Relaxed surfaces of AgS (F-43m)

Miller indices refer to the conventional cell with roughly a = 5.7 Å. A slab's termination, or an adsorbate's site, needn't be the most stable one. Unless it was free, the lattice is the bulk crystal's, which may come from another functional.

A (211) slab (28 Ag and 28 S atoms), relaxed in r2SCAN with the first 28 atoms held:
56
Lattice="7.9914 0 0 0 9.7874 0 0 0 30.5483" pbc="T T F"
S 0 4.078 11.814
S 3.996 4.078 11.814
Ag 0 6.525 11.814
Ag 3.996 6.525 11.814
S 1.998 0.816 12.967
S 5.994 0.816 12.967
Ag 1.998 3.262 12.967
Ag 5.994 3.262 12.967
Ag 0 0 14.121
Ag 3.996 0 14.121
S 0 7.341 14.121
S 3.996 7.341 14.121
S 1.998 4.078 15.274
S 5.994 4.078 15.274
Ag 1.998 6.525 15.274
Ag 5.994 6.525 15.274
S 0 0.816 16.428
S 3.996 0.816 16.428
Ag 0 3.262 16.428
Ag 3.996 3.262 16.428
Ag 1.998 0 17.581
Ag 5.994 0 17.581
S 1.998 7.341 17.581
S 5.994 7.341 17.581
S 0 4.078 18.735
S 3.996 4.078 18.735
Ag 0 6.525 18.735
Ag 3.996 6.525 18.735
S 3.996 8.398 7.803
S 1.973 4.226 8.148
S 6.019 4.226 8.148
Ag 2.54 6.48 8.554
Ag 5.451 6.48 8.554
S 3.996 0.268 8.936
Ag 0 3.635 9.425
Ag 3.996 3.847 9.406
Ag 0 8.369 9.431
S 0 1.05 9.478
Ag 2.117 0.326 10.591
Ag 5.874 0.326 10.591
S 2.009 7.549 10.713
S 5.983 7.549 10.713
Ag 2.011 2.801 19.19
Ag 5.98 2.801 19.19
S 2.007 0.586 20.084
S 5.984 0.586 20.084
Ag 0 9.101 20.36
Ag 3.996 9.065 20.436
Ag 0 3.427 21.321
S 3.996 6.835 21.294
S 0 6.901 21.295
Ag 1.966 5.572 21.595
Ag 6.025 5.572 21.595
S 3.996 2.665 22.025
S 2.347 3.508 22.842
S 5.645 3.508 22.842

A (211) slab (14 Ag and 14 S atoms), relaxed in r2SCAN with the first 12 atoms held:
28
Lattice="3.9957 0 0 0 9.7874 0 0 0 29.3949" pbc="T T F"
S 0 4.078 11.814
Ag 0 6.525 11.814
S 1.998 0.816 12.967
Ag 1.998 3.262 12.967
Ag 0 0 14.121
S 0 7.341 14.121
S 1.998 4.078 15.274
Ag 1.998 6.525 15.274
S 0 0.816 16.428
Ag 0 3.262 16.428
Ag 1.998 0 17.581
S 1.998 7.341 17.581
S 0 7.217 6.872
Ag 1.998 6.782 8.191
Ag 0 9.126 8.225
S 1.998 4.37 8.369
Ag 0 3.54 9.353
S 0 1.142 9.734
Ag 1.998 9.763 10.619
S 1.998 7.316 10.652
S 0 4.128 18.687
Ag 0 6.634 18.877
S 1.998 0.966 19.881
Ag 1.998 3.434 19.944
Ag 0 9.619 20.496
S 0 7.386 21.295
Ag 1.998 6.047 21.601
S 1.998 3.816 22.272

A (210) slab (24 Ag and 24 S atoms), relaxed in r2SCAN:
48
Lattice="5.6507 0 0 0 12.6354 0 0 0 29.5625" pbc="T T F"
S 3.897 10.51 7.596
S 2.083 5.389 8.184
Ag 5.361 12.283 8.266
S 3.619 6.47 8.871
S 1.65 0.758 9.027
Ag 2.116 3.089 8.981
Ag 5.522 9.576 9.064
Ag 0.004 5.166 9.685
Ag 3.068 11.374 9.719
S 4.283 3.198 10.199
S 1.731 9.424 10.509
Ag 0.003 1.208 10.853
Ag 3.059 7.427 11.126
S 1.429 5.628 11.649
S 4.21 12.084 11.783
Ag 0.03 10.154 12.117
Ag 2.961 3.766 12.209
S 1.353 1.958 12.779
S 4.347 8.252 12.992
Ag 0.001 6.239 13.508
Ag 2.739 0.149 13.589
S 1.406 10.792 14.089
S 4.259 4.38 14.201
Ag 5.637 2.43 14.757
Ag 2.812 8.942 14.806
S 1.434 6.992 15.362
S 4.231 0.58 15.473
Ag 5.565 11.223 15.974
Ag 2.827 5.133 16.054
S 1.521 3.12 16.57
S 4.179 9.414 16.784
Ag 2.855 1.218 17.445
Ag 0.136 7.606 17.354
S 1.385 11.923 17.779
S 4.254 5.744 17.913
Ag 0.233 3.945 18.437
Ag 2.828 10.164 18.71
S 4.556 1.947 19.054
S 1.457 8.174 19.364
Ag 0.242 12.633 19.843
Ag 2.829 6.205 19.877
Ag 2.696 1.796 20.498
S 4.475 10.614 20.535
Ag 4.941 8.282 20.581
S 0.793 4.902 20.691
Ag 2.536 11.725 21.297
S 4.908 5.983 21.378
S 1.072 0.862 21.967

A (331) slab (24 Ag and 24 S atoms), relaxed in r2SCAN with the first 22 atoms held:
48
Lattice="7.9914 0 0 1.9978 8.7084 0 0 0 29.9564" pbc="T T F"
Ag 3.996 0.917 11.413
Ag 7.991 0.917 11.413
S 3.996 5.5 12.385
S 7.991 5.5 12.385
Ag 1.998 4.125 12.71
Ag 5.994 4.125 12.71
S 0 0 13.682
S 3.996 0 13.682
Ag 3.996 7.333 14.006
Ag 7.991 7.333 14.006
S 1.998 3.208 14.978
S 5.994 3.208 14.978
Ag 3.996 1.833 15.302
Ag 7.991 1.833 15.302
S 3.996 6.417 16.275
S 7.991 6.417 16.275
Ag 1.998 5.042 16.599
Ag 5.994 5.042 16.599
S 3.996 0.917 17.571
S 7.991 0.917 17.571
Ag 3.996 8.25 17.895
Ag 7.991 8.25 17.895
S 2.304 1.469 6.682
Ag 0.769 0.278 8.069
Ag 3.541 0.264 8.313
S 8.131 4.264 8.413
S 3.876 4.489 8.5
Ag 2.098 2.797 8.714
Ag 5.98 3.731 9.125
S 1.882 7.728 9.844
Ag 8.06 6.1 9.929
Ag 3.919 6.372 10.017
S 6.093 7.545 10.086
S 6 2.272 11.038
S 2.001 2.294 11.108
Ag 8.055 3.382 18.041
S 2.362 4.121 18.955
S 6.14 4.548 19.121
Ag 4.405 2.707 19.191
Ag 2.565 6.379 19.85
Ag 5.515 6.8 19.856
Ag 1.704 1.894 19.952
S 8.026 6.967 20.041
Ag 7.388 0.276 20.521
S 3.822 8.257 20.827
S 5.719 1.949 21.248
S 6.722 3.712 21.528
S 8.59 3.397 21.907

A (311) slab (36 Ag and 36 S atoms), relaxed in r2SCAN with the first 32 atoms held:
72
Lattice="6.9207 0 0 -2.3069 15.3023 0 0 0 30.1598" pbc="T T F"
Ag 4.614 0.696 12.311
Ag 5.767 4.521 12.311
Ag 0 8.347 12.311
Ag 1.153 12.172 12.311
S 2.307 1.391 12.737
S 3.46 5.217 12.737
S 4.614 9.042 12.737
S -1.153 12.868 12.737
Ag 2.307 3.478 14.015
Ag 3.46 7.303 14.015
Ag 4.614 11.129 14.015
Ag -1.153 14.955 14.015
S 5.767 0.348 14.441
S 0 4.173 14.441
S 1.153 7.999 14.441
S 2.307 11.824 14.441
Ag 5.767 2.434 15.719
Ag 0 6.26 15.719
Ag 1.153 10.086 15.719
Ag 2.307 13.911 15.719
S 3.46 3.13 16.145
S 4.614 6.956 16.145
S -1.153 10.781 16.145
S 0 14.607 16.145
Ag 2.307 1.391 17.423
Ag 3.46 5.217 17.423
Ag 4.614 9.042 17.423
Ag -1.153 12.868 17.423
S 0 2.087 17.849
S 1.153 5.912 17.849
S 2.307 9.738 17.849
S 3.46 13.563 17.849
S 4.564 0.887 7.193
S 2.016 8.252 7.908
Ag 6.618 0.337 8.269
Ag 0.4 9.694 8.913
S 3.122 7.086 9.038
S 5.148 10.655 9.01
Ag 1.74 14.698 9.024
Ag 4.677 2.276 9.153
S 2.564 3.395 9.442
S -0.73 14.698 9.36
Ag 5.222 8.104 9.946
Ag 4.831 12.89 10.409
Ag 1.247 1.581 10.492
Ag 2.076 5.427 10.676
S -0.243 6.313 10.846
Ag 3.637 10.29 10.842
S 1.286 10.062 11.12
S 2.558 13.791 11.087
S 5.961 2.425 11.159
Ag 4.984 0.598 18.324
Ag 2.294 11.871 19.033
Ag 0.07 4.17 19.154
Ag 1.31 7.953 19.295
S 4.725 5.042 19.537
S -1.268 8.656 19.76
Ag 0.544 0.596 19.915
S 3.088 0.938 19.912
S -0.635 13.401 19.95
Ag 3.893 7.215 20.549
Ag 4.129 3.046 20.746
Ag 0.302 10.22 20.727
Ag 4.006 10.204 20.666
Ag 1.683 14.062 20.768
S 1.724 4.519 21.154
S -1.299 12.186 21.369
S 1.736 6.548 21.471
S 2.149 11.576 21.516
S 3.639 15.25 21.799
Ag -0.177 3.302 21.89
S 5.178 1.658 22.629
